Relaxed structures: I41/amd Sn(101) on P63/mmc Ti2GaN(10-10)

4 cells of Sn(101) on 2 of Ti2GaN(10-10), with [010] along [1-210]; the film is strained by +2.6% and −0.4% in the plane and −0.5% along its normal. The learned potential PET-MAD placed the film on the substrate, for up to three pairs of terminations. DFT then relaxed up to 6 Å on each side of the interface, with the rest of the substrate held and the rest of the film rigid, and the same atoms of each slab alone.

The interface (Ga20N20Sn40Ti40), relaxed in r2SCAN+rVV10:
120
Lattice="5.9861 0 0 0 13.2433 0 0 0 40.32" pbc="T T F"
Ga 0.007 9.93 7.167
Ga 3 9.93 7.167
Ti 1.498 7.808 8.014
Ti 4.491 7.808 8.014
Ti 1.502 12.052 8.014
Ti 4.495 12.052 8.014
N 0.002 0.014 8.629
N 2.995 0.014 8.629
N 0.002 6.602 8.631
N 2.995 6.602 8.631
Ti 1.498 1.103 9.546
Ti 4.491 1.103 9.546
Ti 1.499 5.517 9.547
Ti 4.492 5.517 9.547
Ga 1.498 9.933 9.653
Ga 4.491 9.933 9.653
Ga 0.007 3.312 10.24
Ga 3 3.312 10.24
Ti 2.992 7.764 10.454
Ti 5.985 7.764 10.454
Ti 0.001 12.1 10.454
Ti 2.994 12.1 10.454
N 1.498 0.034 11.294
N 4.491 0.034 11.294
N 1.497 6.587 11.293
N 4.49 6.587 11.293
Ga 0.002 9.932 12.119
Ga 2.995 9.932 12.119
Ti 0 1.167 12.157
Ti 2.993 1.167 12.157
Ti 0 5.453 12.156
Ti 2.993 5.453 12.156
Ga 1.496 3.311 12.998
Ga 4.49 3.311 12.998
Ti 1.496 7.78 12.998
Ti 4.49 7.78 12.998
Ti 1.496 12.085 12.998
Ti 4.49 12.085 12.998
N 0 0 13.862
N 2.993 0 13.862
N 0 6.622 13.862
N 2.993 6.622 13.862
Ti 1.497 1.144 14.741
Ti 4.489 1.144 14.741
Ti 1.496 5.47 14.726
Ti 4.49 5.47 14.726
Ga 1.522 9.935 14.73
Ga 4.464 9.935 14.731
Ga 0 3.302 15.539
Ga 2.993 3.307 15.535
Ti 0 7.771 15.579
Ti 2.993 7.773 15.58
Ti 0 12.103 15.587
Ti 2.993 12.092 15.592
N 1.496 6.636 16.46
N 4.49 6.636 16.46
N 1.495 13.226 16.488
N 4.491 13.226 16.488
Ga 0.001 9.948 17.186
Ti 0 1.16 17.327
Ti 2.993 1.159 17.317
Ti 0 5.446 17.291
Ti 2.993 5.46 17.29
Ga 2.993 9.928 17.351
Ga 1.501 3.306 18.06
Ga 4.485 3.306 18.06
Ti 1.469 7.766 18.216
Ti 4.516 7.766 18.216
Ti 1.482 12.097 18.25
Ti 4.504 12.097 18.25
N 0 -0.001 19.041
N 2.993 0.034 19.005
N 0 6.599 18.998
N 2.993 6.626 18.989
Ti 1.492 5.581 19.906
Ti 4.493 5.581 19.906
Sn 5.984 9.728 19.898
Ti 1.492 1.021 19.996
Ti 4.493 1.021 19.996
Ga 2.993 3.313 20.321
Ga 0 3.374 20.31
Sn 2.992 8.279 20.862
Sn 2.993 11.569 20.96
Sn 0 11.896 21.87
Sn 2.993 5.328 22.411
Sn 0 5.791 22.376
Sn 2.993 1.373 22.516
Sn 0 1.649 22.458
Sn 2.99 10.147 23.647
Sn 5.984 3.778 24.527
Sn 5.983 10.251 24.463
Sn 2.991 7.342 24.561
Sn 2.991 3.409 24.828
Sn 2.991 12.871 24.917
Sn 5.984 0.297 25.129
Sn 5.984 7.198 25.064
Sn 2.991 1.635 27.3
Sn 5.984 4.946 27.3
Sn 2.991 8.257 27.3
Sn 5.984 11.568 27.3
Sn 5.984 1.954 27.88
Sn 2.991 5.265 27.88
Sn 5.984 8.576 27.88
Sn 2.991 11.887 27.88
Sn 2.993 3.241 30.25
Sn 0 6.551 30.25
Sn 2.993 9.862 30.25
Sn 0 13.173 30.25
Sn 2.993 0.176 30.569
Sn -0.001 3.486 30.569
Sn 2.993 6.797 30.569
Sn -0.001 10.108 30.569
Sn 5.982 1.556 32.926
Sn 2.989 4.867 32.926
Sn 5.982 8.177 32.926
Sn 2.989 11.488 32.926
Sn 2.989 1.869 33.158
Sn 5.982 5.18 33.158
Sn 2.989 8.491 33.158
Sn 5.982 11.801 33.158

The strained slab of I41/amd Sn(101) alone (Sn40), relaxed in r2SCAN+rVV10:
40
Lattice="5.9861 0 0 0 13.2433 0 0 0 25.6" pbc="T T F"
Sn 5.981 1.613 7.335
Sn 2.991 4.927 7.335
Sn 5.984 8.232 7.34
Sn 2.99 11.538 7.339
Sn 2.988 1.965 7.478
Sn 5.984 5.269 7.476
Sn 2.991 8.577 7.483
Sn 5.982 11.896 7.486
Sn 2.99 0.065 9.85
Sn 5.984 3.375 9.853
Sn 2.992 6.682 9.857
Sn 5.984 9.993 9.856
Sn 5.983 0.28 10.19
Sn 2.991 3.588 10.186
Sn 5.984 6.896 10.186
Sn 2.992 10.211 10.189
Sn 2.992 1.588 12.51
Sn 5.985 4.899 12.51
Sn 2.992 8.21 12.51
Sn 5.985 11.521 12.51
Sn 5.985 1.907 13.089
Sn 2.992 5.218 13.089
Sn 5.985 8.529 13.089
Sn 2.992 11.839 13.089
Sn 2.994 3.193 15.46
Sn 0.001 6.504 15.46
Sn 2.994 9.815 15.46
Sn 0.001 13.126 15.46
Sn 2.994 0.128 15.779
Sn 0.001 3.439 15.779
Sn 2.994 6.75 15.779
Sn 0.001 10.061 15.779
Sn 5.983 1.508 18.135
Sn 2.99 4.819 18.135
Sn 5.983 8.13 18.135
Sn 2.99 11.441 18.135
Sn 2.99 1.821 18.368
Sn 5.983 5.132 18.368
Sn 2.99 8.443 18.368
Sn 5.983 11.754 18.368
